Relaxed point defects in BiSeCl (Pnma)

Each is one defect in a periodic cell, named by the atoms that it adds and removes. Nearby atoms may have rearranged, and its site needn't be the most stable one. Unless it was free, the lattice is the bulk crystal's, which may come from another functional.

Pb in place of one Bi atom (Bi15Cl16PbSe16, charge +1), relaxed in r2SCAN+rVV10:
48
Lattice="7.1353 -8.0398 0 7.1353 8.0398 0 0 0 11.6713" pbc="T T T"
Se 5.373 -3 0.222
Se 6.096 -6.572 0.288
Se 5.533 1.048 0.429
Se 5.616 5.12 0.441
Bi 7.854 -3.112 1.384
Bi 8.122 0.967 1.441
Bi 8.183 4.973 1.454
Pb 1.39 0.815 2.17
Cl 10.486 -0.905 2.594
Cl 10.48 2.948 2.641
Cl 3.352 3.071 2.577
Cl 3.44 -1.108 2.659
Cl 6.871 -1.119 3.135
Cl 6.88 2.931 3.207
Cl 6.838 -4.939 3.33
Cl 6.827 6.954 3.283
Bi 4.53 5.055 4.346
Bi 4.584 -3.074 4.438
Bi 4.696 1.036 4.393
Bi 11.672 0.971 4.392
Se 2.062 1.015 5.319
Se 9.115 -2.974 5.419
Se 9.093 0.943 5.41
Se 9.101 5.014 5.375
Se 5.178 -0.997 6.28
Se 12.297 -1.028 6.292
Se 5.183 3.056 6.251
Se 5.071 -5.054 6.362
Bi 2.567 -0.979 7.214
Bi 9.748 -4.997 7.29
Bi 9.758 -1.013 7.332
Bi 9.581 2.982 7.261
Cl 7.39 -6.996 8.34
Cl 7.376 -3.002 8.405
Cl 7.379 1.071 8.454
Cl 7.384 5.102 8.491
Cl 3.745 -2.993 8.98
Cl 3.788 1.054 9.031
Cl 10.885 -3.151 9.092
Cl 10.937 1.068 9.1
Bi 5.813 -4.803 9.694
Bi 6.099 -0.867 10.177
Bi 6.151 3.097 10.226
Bi 6.465 7.138 10.276
Se 8.649 -1.069 11.209
Se 8.734 2.987 11.237
Se 8.121 -5.442 11.303
Se 1.777 -1.035 11.384

Pb in place of one Bi atom (Bi15Cl16PbSe16, charge +3), relaxed in r2SCAN+rVV10:
48
Lattice="7.1353 -8.0398 0 7.1353 8.0398 0 0 0 11.6713" pbc="T T T"
Se 6.314 -6.834 0.125
Se 5.656 -3.145 0.271
Se 5.544 5.172 0.326
Se 5.538 1.02 0.474
Bi 8.143 1.142 1.449
Bi 8.07 5.116 1.426
Bi 8.061 -2.837 1.561
Cl 3.324 -0.974 2.581
Cl 10.371 -0.951 2.641
Cl 10.425 3.046 2.593
Cl 3.326 3.083 2.578
Pb 1.286 1.055 2.696
Cl 6.884 -1.157 3.123
Cl 6.869 3.246 3.093
Cl 6.675 6.947 3.269
Cl 6.768 -4.758 3.352
Bi 4.475 -3.001 4.359
Bi 11.65 -2.937 4.396
Bi 11.58 1.043 4.36
Bi 4.726 1.08 4.508
Se 8.987 1.022 5.33
Se 9.032 5.116 5.396
Se 9.065 -3.001 5.466
Se 2.155 1.067 5.517
Se 5.008 -4.988 6.296
Se 5.239 -1.022 6.297
Se 12.187 -0.92 6.294
Se 5.258 3.119 6.295
Bi 9.608 -0.951 7.249
Bi 9.519 3.039 7.193
Bi 2.672 -1.024 7.326
Bi 9.824 -4.907 7.4
Cl 7.326 -6.842 8.231
Cl 7.322 5.019 8.394
Cl 7.412 1.094 8.499
Cl 7.562 -3.201 8.679
Cl 3.79 -3.05 9.034
Cl 3.892 1.059 9.04
Cl 10.952 -2.919 9.082
Cl 10.927 1.096 9.233
Bi 5.782 -5.03 9.599
Bi 13.239 -1.11 9.934
Bi 6.116 2.978 10.219
Bi 6.182 -0.984 10.285
Se 1.683 -1.129 10.788
Se 8.695 3.098 11.238
Se 8.737 -0.926 11.3
Se 1.526 1.154 11.366

Pb in place of one Bi atom (Bi15Cl16PbSe16, charge +2, atomic moments summing to 0.6 μB), relaxed in r2SCAN+rVV10:
48
Lattice="7.1353 -8.0398 0 7.1353 8.0398 0 0 0 11.6713" pbc="T T T"
Se 6.481 -6.678 0.255
Se 5.411 -3.092 0.265
Se 5.54 5.128 0.385
Se 5.531 1.016 0.481
Bi 7.915 -3.074 1.393
Bi 8.137 1.003 1.475
Bi 8.075 5.029 1.464
Pb 1.454 0.975 2.441
Cl 3.409 -1.128 2.626
Cl 10.477 2.923 2.645
Cl 3.408 3.115 2.618
Cl 10.464 -0.945 2.655
Cl 6.881 -1.13 3.126
Cl 6.896 2.984 3.205
Cl 6.799 7.039 3.286
Cl 6.854 -4.98 3.364
Bi 4.555 -3.083 4.413
Bi 4.749 1.018 4.438
Bi 11.647 0.962 4.405
Bi 4.559 5.07 4.41
Se 9.063 0.946 5.435
Se 2.116 1 5.365
Se 9.099 4.998 5.402
Se 9.133 -2.991 5.455
Se 5.213 -1.037 6.28
Se 12.278 -1.005 6.348
Se 5.209 3.037 6.297
Se 5.069 -5.052 6.364
Bi 2.626 -1.023 7.247
Bi 9.776 -4.996 7.324
Bi 9.722 -1.003 7.346
Bi 9.611 2.962 7.282
Cl 7.389 -7.047 8.318
Cl 7.351 -2.981 8.396
Cl 7.382 1.016 8.524
Cl 7.347 5.114 8.467
Cl 3.747 -2.986 9.039
Cl 10.859 -3.162 9.137
Cl 3.82 1.007 9.051
Cl 10.958 1.078 9.185
Bi 5.898 -4.827 9.706
Bi 6.278 6.994 10.024
Bi 6.103 -0.909 10.221
Bi 6.099 3.005 10.27
Se 8.314 -5.341 11.199
Se 8.662 -1.054 11.24
Se 1.546 -0.934 11.305
Se 8.69 3.036 11.256

Pb in place of one Bi atom (Bi31Cl32PbSe32, charge -1), relaxed in r2SCAN+rVV10:
96
Lattice="14.2705 0 0 7.1353 -8.0398 11.6713 7.1353 -8.0398 -11.6713" pbc="T T T"
Bi 15.273 -7.032 -10.201
Pb 8.191 -7.032 -10.017
Cl 10.449 -9.095 -9.009
Cl 17.553 -9.058 -9.025
Cl 13.986 -9.038 -8.492
Cl 21.064 -9.165 -8.416
Bi 18.826 -11.052 -7.294
Bi 11.668 -7.03 -7.307
Bi 18.818 -7.03 -7.299
Se 23.393 -11.061 -6.252
Se 9.107 -7.031 -6.273
Se 16.25 -7.03 -6.26
Se 16.25 -11.066 -6.237
Se 12.306 -9.03 -5.42
Se 19.418 -9.039 -5.408
Se 5.148 -5.023 -5.409
Se 12.305 -5.032 -5.42
Bi 9.745 -9.047 -4.373
Bi 16.845 -9.05 -4.36
Bi 9.746 -5.016 -4.374
Bi 16.846 -5.016 -4.36
Bi 16.856 -13.058 -4.333
Bi 24.026 -13.064 -4.35
Cl 14.575 -10.983 -3.215
Cl 21.697 -11.049 -3.189
Cl 7.436 -7.031 -3.193
Cl 14.58 -7.032 -3.203
Cl 14.58 -3.078 -3.212
Cl 7.426 -3.014 -3.19
Cl 10.985 -11.02 -2.653
Cl 10.988 -7.03 -2.653
Cl 10.987 -3.04 -2.653
Cl 18.141 -11.027 -2.642
Cl 18.141 -7.032 -2.641
Cl 3.872 -3.034 -2.641
Bi 20.433 -13.06 -1.465
Bi 13.314 -9.049 -1.477
Bi 20.438 -9.034 -1.478
Bi 6.167 -5.026 -1.477
Bi 13.315 -5.01 -1.476
Bi 13.324 -13.1 -1.38
Bi 13.324 -0.96 -1.381
Se 22.996 -13.054 -0.422
Se 15.871 -13.012 -0.413
Se 8.725 -9.037 -0.414
Se 15.85 -9.018 -0.403
Se 8.724 -5.023 -0.413
Se 15.852 -5.043 -0.405
Se 1.601 -1.047 -0.413
Se 8.725 -1.008 -0.421
Se 19.842 -15.072 0.432
Se 26.905 -15.072 0.435
Se 12.684 -11.032 0.434
Se 19.833 -11.041 0.421
Se 12.68 -7.031 0.412
Se 19.831 -7.032 0.422
Se 5.561 -3.022 0.421
Se 12.684 -3.03 0.435
Bi 15.251 -11.071 1.453
Bi 22.389 -11.048 1.479
Bi 8.118 -7.032 1.483
Bi 15.208 -7.03 1.498
Bi 8.118 -3.016 1.48
Bi 15.252 -2.991 1.453
Cl 24.687 -13.046 2.647
Cl 17.586 -13.007 2.664
Cl 10.392 -9.034 2.666
Cl 17.551 -9.032 2.671
Cl 10.395 -5.029 2.665
Cl 17.556 -5.027 2.666
Cl 21.123 -13.063 3.18
Cl 13.942 -9.007 3.228
Cl 21.124 -9.038 3.197
Cl 13.943 -5.052 3.228
Cl 6.853 -5.025 3.199
Cl 13.926 -12.935 3.253
Bi 11.69 -11.047 4.376
Bi 18.817 -11.038 4.376
Bi 11.681 -7.03 4.393
Bi 18.808 -7.028 4.387
Bi 4.546 -3.02 4.376
Se 16.259 -11.039 5.419
Se 23.384 -11.038 5.434
Se 16.249 -7.029 5.434
Se 9.108 -7.031 5.455
Se 12.283 -9.041 6.281
Se 19.45 -9.036 6.276
Se 5.178 -5.023 6.277
Se 12.284 -5.022 6.282
Bi 9.72 -9.047 7.337
Bi 16.892 -9.037 7.321
Cl 7.464 -7.032 8.53
Cl 14.556 -7.032 8.492
Cl 18.111 -7.029 8.99
Cl 10.998 -7.033 9.056
Bi 13.298 -9.041 10.205
